Relaxed structures from a DFT study of SiH2Cl2 adsorbed on hydroxylated bixbyite In2O3(111), with 3.4 bridging OH per nm²

They can include metastable forms and reference structures, such as a clean host or a free molecule. Learned potentials proposed many of the starting structures, and made any amorphous part.

A slab (Cl2H14In48O78Si), relaxed in r2SCAN+rVV10 with the first 49 atoms held:
143
Lattice="14.3236 0 0 -7.1618 12.4046 0 0 0 32" pbc="T T F"
H 4.276 0.312 5.001
H 11.913 3.546 5
H 5.291 8.563 5
H 0.086 6.326 5.257
H -1.729 9.163 5.256
H 1.632 9.319 5.257
O 4.125 0.157 5.938
O 12.12 3.493 5.937
O 5.232 8.755 5.94
O -0.043 6.332 6.211
O 1.694 9.202 6.211
O -1.659 9.272 6.21
O 3.449 5.996 6.622
O -3.696 6.417 6.621
O 0.241 12.394 6.621
O 8.838 3.029 6.812
O 5.363 3.233 6.812
O 7.277 6.14 6.812
O 10.528 0.131 6.859
O 2.008 3.218 6.858
O 8.942 9.053 6.859
In -1.904 5.331 7.169
In 3.492 8.091 7.17
In -1.595 11.385 7.169
In 3.666 1.933 7.328
In 7.031 1.986 7.265
In 10.812 2.209 7.328
In 9.084 5.096 7.264
In 5.364 5.319 7.264
In 7 8.26 7.328
In -0.003 8.269 7.389
In 1.7 5.216 7.525
In -3.497 8.32 7.525
In 1.79 11.269 7.525
In 0.347 2.245 7.673
In -5.394 10.978 7.673
In 5.04 11.583 7.672
O 1.87 0.644 7.817
O 12.826 1.298 7.816
O 6.782 10.46 7.818
O -0.257 4.351 8.133
O 3.517 10.007 8.134
O -3.268 10.448 8.133
O 5.279 0.783 8.196
O 11.002 4.181 8.196
O 5.197 7.437 8.195
O -1.653 7.294 8.305
O 1.667 7.327 8.305
O -0.021 10.185 8.306
O 7.337 2.219 9.341
O 5.44 4.947 9.317
O 8.719 5.197 9.327
O 10.541 1.853 9.546
O 3.476 2.333 9.514
O 7.446 8.215 9.512
O 1.935 4.878 9.68
O -3.906 8.274 9.683
O 1.968 11.658 9.719
O 0.284 2.015 9.845
O -5.552 11.132 9.841
O 5.259 11.642 9.848
In 2.068 0.863 10.158
In 5.444 1.273 10.212
In 12.529 1.341 10.163
In 10.496 4.042 10.218
In 5.548 7.066 10.203
In 6.888 10.177 10.162
In -0.004 4.131 10.3
In 7.149 4.13 10.345
In -3.578 10.325 10.311
In 3.572 10.316 10.302
In 3.809 4.208 10.444
In 8.894 6.986 10.449
In -2.061 7.385 10.445
In 1.776 6.916 10.454
In 0.273 10.484 10.465
In 8.787 1.211 10.551
O -0.304 6.24 10.766
O 1.883 9.012 10.768
O -1.6 9.519 10.78
O 5.188 9.028 10.945
O -3.226 12.37 10.943
O -1.935 3.373 10.972
O 10.836 5.929 11.117
O 3.751 6.411 11.128
O 6.952 0.07 11.189
O 5.572 3.055 11.338
O 8.857 3.346 11.41
O 6.987 6.034 11.354
O 1.65 0.937 12.267
O 12.588 0.943 12.314
O 7.174 10.465 12.29
O 3.299 4.055 12.445
O 9.015 7.502 12.439
O 0.3 3.955 12.464
O -3.886 10.182 12.479
O 3.576 10.628 12.466
O 9.253 1.043 12.633
O 1.466 6.964 12.803
O -1.868 7.582 12.816
O 0.357 10.187 12.791
In -0.368 6 12.943
In 2.089 9.06 12.956
In -1.786 9.653 12.964
In -1.564 2.992 13.114
In 5.358 9.385 13.115
In -3.682 12.314 13.109
In 7.154 12.382 13.182
In 3.478 6.039 13.326
In 10.633 6.333 13.299
In 5.138 3.159 13.41
In 7.249 6.306 13.425
In 0.154 12.367 13.367
In 10.858 0.047 13.509
In 1.892 2.905 13.472
In 8.696 3.009 13.509
In 8.746 9.293 13.466
O -2.045 4.958 13.727
O 6.869 2.032 13.773
O 8.927 5.079 13.818
O 3.773 8.123 13.762
O -1.801 11.565 13.786
O 5.453 5.221 13.853
O 3.636 1.802 14.035
O 6.909 8.293 14.041
O 0.091 1.927 14.306
O -5.517 11.39 14.386
O 5.475 11.371 14.356
O 11.407 1.913 14.577
O 2.189 4.768 14.684
O -4.109 8.101 14.673
O 1.898 11.775 14.673
H -0.123 1.795 15.255
H 5.596 11.445 15.316
H -5.5 11.527 15.34
H 2.318 4.762 15.637
H -4.199 7.972 15.621
H 1.835 12.064 15.59
Cl 8.982 2.76 16.032
Si 11.236 1.934 16.207
H 10.577 0.762 16.808
Cl 13.235 0.95 16.849
H 11.582 3.168 16.919

A slab (Cl2H14In48O78Si), relaxed in r2SCAN+rVV10 with the first 49 atoms held:
143
Lattice="14.3236 0 0 -7.1618 12.4046 0 0 0 32" pbc="T T F"
H 4.276 0.312 5.001
H 11.913 3.546 5
H 5.291 8.563 5
H 0.086 6.326 5.257
H -1.729 9.163 5.256
H 1.632 9.319 5.257
O 4.125 0.157 5.938
O 12.12 3.493 5.937
O 5.232 8.755 5.94
O -0.043 6.332 6.211
O 1.694 9.202 6.211
O -1.659 9.272 6.21
O 3.449 5.996 6.622
O -3.696 6.417 6.621
O 0.241 12.394 6.621
O 8.838 3.029 6.812
O 5.363 3.233 6.812
O 7.277 6.14 6.812
O 10.528 0.131 6.859
O 2.008 3.218 6.858
O 8.942 9.053 6.859
In -1.904 5.331 7.169
In 3.492 8.091 7.17
In -1.595 11.385 7.169
In 3.666 1.933 7.328
In 7.031 1.986 7.265
In 10.812 2.209 7.328
In 9.084 5.096 7.264
In 5.364 5.319 7.264
In 7 8.26 7.328
In -0.003 8.269 7.389
In 1.7 5.216 7.525
In -3.497 8.32 7.525
In 1.79 11.269 7.525
In 0.347 2.245 7.673
In -5.394 10.978 7.673
In 5.04 11.583 7.672
O 1.87 0.644 7.817
O 12.826 1.298 7.816
O 6.782 10.46 7.818
O -0.257 4.351 8.133
O 3.517 10.007 8.134
O -3.268 10.448 8.133
O 5.279 0.783 8.196
O 11.002 4.181 8.196
O 5.197 7.437 8.195
O -1.653 7.294 8.305
O 1.667 7.327 8.305
O -0.021 10.185 8.306
O 7.29 2.249 9.362
O 5.407 4.947 9.361
O 8.714 5.184 9.355
O 7.464 8.191 9.527
O 10.537 1.838 9.563
O 3.462 2.366 9.568
O 1.948 4.911 9.726
O -3.892 8.259 9.694
O 1.943 11.624 9.726
O -5.555 11.121 9.843
O 5.271 11.64 9.84
O 0.299 2.044 9.858
In 2.046 0.847 10.127
In 12.544 1.344 10.149
In 6.89 10.175 10.14
In 5.372 1.319 10.195
In 10.493 4.029 10.212
In 5.613 7.058 10.178
In 0.01 4.159 10.331
In -3.575 10.315 10.301
In 3.583 10.307 10.283
In 7.139 4.121 10.389
In 1.837 7 10.366
In 8.752 1.181 10.519
In 8.927 6.973 10.459
In -2.034 7.38 10.459
In 0.245 10.475 10.461
In 3.785 4.222 10.559
O -1.607 9.496 10.81
O 5.202 9.001 10.935
O -3.274 12.37 10.943
O -1.917 3.403 10.958
O -0.154 6.34 10.955
O 1.892 9.017 10.968
O 6.829 0.078 11.096
O 10.879 5.914 11.147
O 3.757 6.463 11.149
O 5.504 3.083 11.442
O 8.875 3.278 11.42
O 6.969 6.003 11.417
O 1.612 0.934 12.273
O 12.639 0.943 12.301
O 7.207 10.453 12.289
O 3.762 10.761 12.383
O 9.02 7.453 12.474
O -3.897 10.154 12.477
O 9.044 0.754 12.6
O 0.26 3.957 12.553
O 3.234 4.273 12.707
O 0.283 10.312 12.776
O -1.885 7.584 12.876
In -0.491 5.966 13.041
In -1.811 9.651 12.997
In -1.733 3.005 13.118
In 5.396 9.428 13.069
In -3.721 12.288 13.084
In 7.117 0.068 13.235
In 2.166 9.597 13.162
In 7.135 12.359 13.19
In 3.865 6.223 13.251
In 1.854 2.797 13.374
In 10.625 6.31 13.36
In 10.881 0.18 13.474
In 8.944 2.923 13.501
In 5.213 3.169 13.531
In 7.359 6.281 13.472
In 8.741 9.278 13.471
O 3.649 8.232 13.748
O -2.112 4.959 13.835
O -1.871 11.582 13.832
O 7.007 2.113 13.939
O 8.969 5.008 13.938
O 3.653 1.813 13.952
O 5.559 5.236 13.988
O 6.876 8.277 14.035
O 10.864 2.213 14.086
O -0.02 1.862 14.393
O 1.078 6.525 14.399
O -5.5 11.393 14.397
O 5.508 11.41 14.408
O 2.324 11.282 14.643
O -4.159 8.102 14.716
H 1.589 4.947 14.945
H -0.165 1.806 15.344
O 1.898 4.078 15.296
H -5.402 11.517 15.348
H 5.617 11.278 15.356
H 2.413 11.087 15.581
H -4.202 8.022 15.673
Cl 0.006 9.025 15.795
Si 0.923 7.183 15.857
H 1.299 3.884 16.026
H 2.213 7.356 16.536
Cl -0.257 5.988 17.051
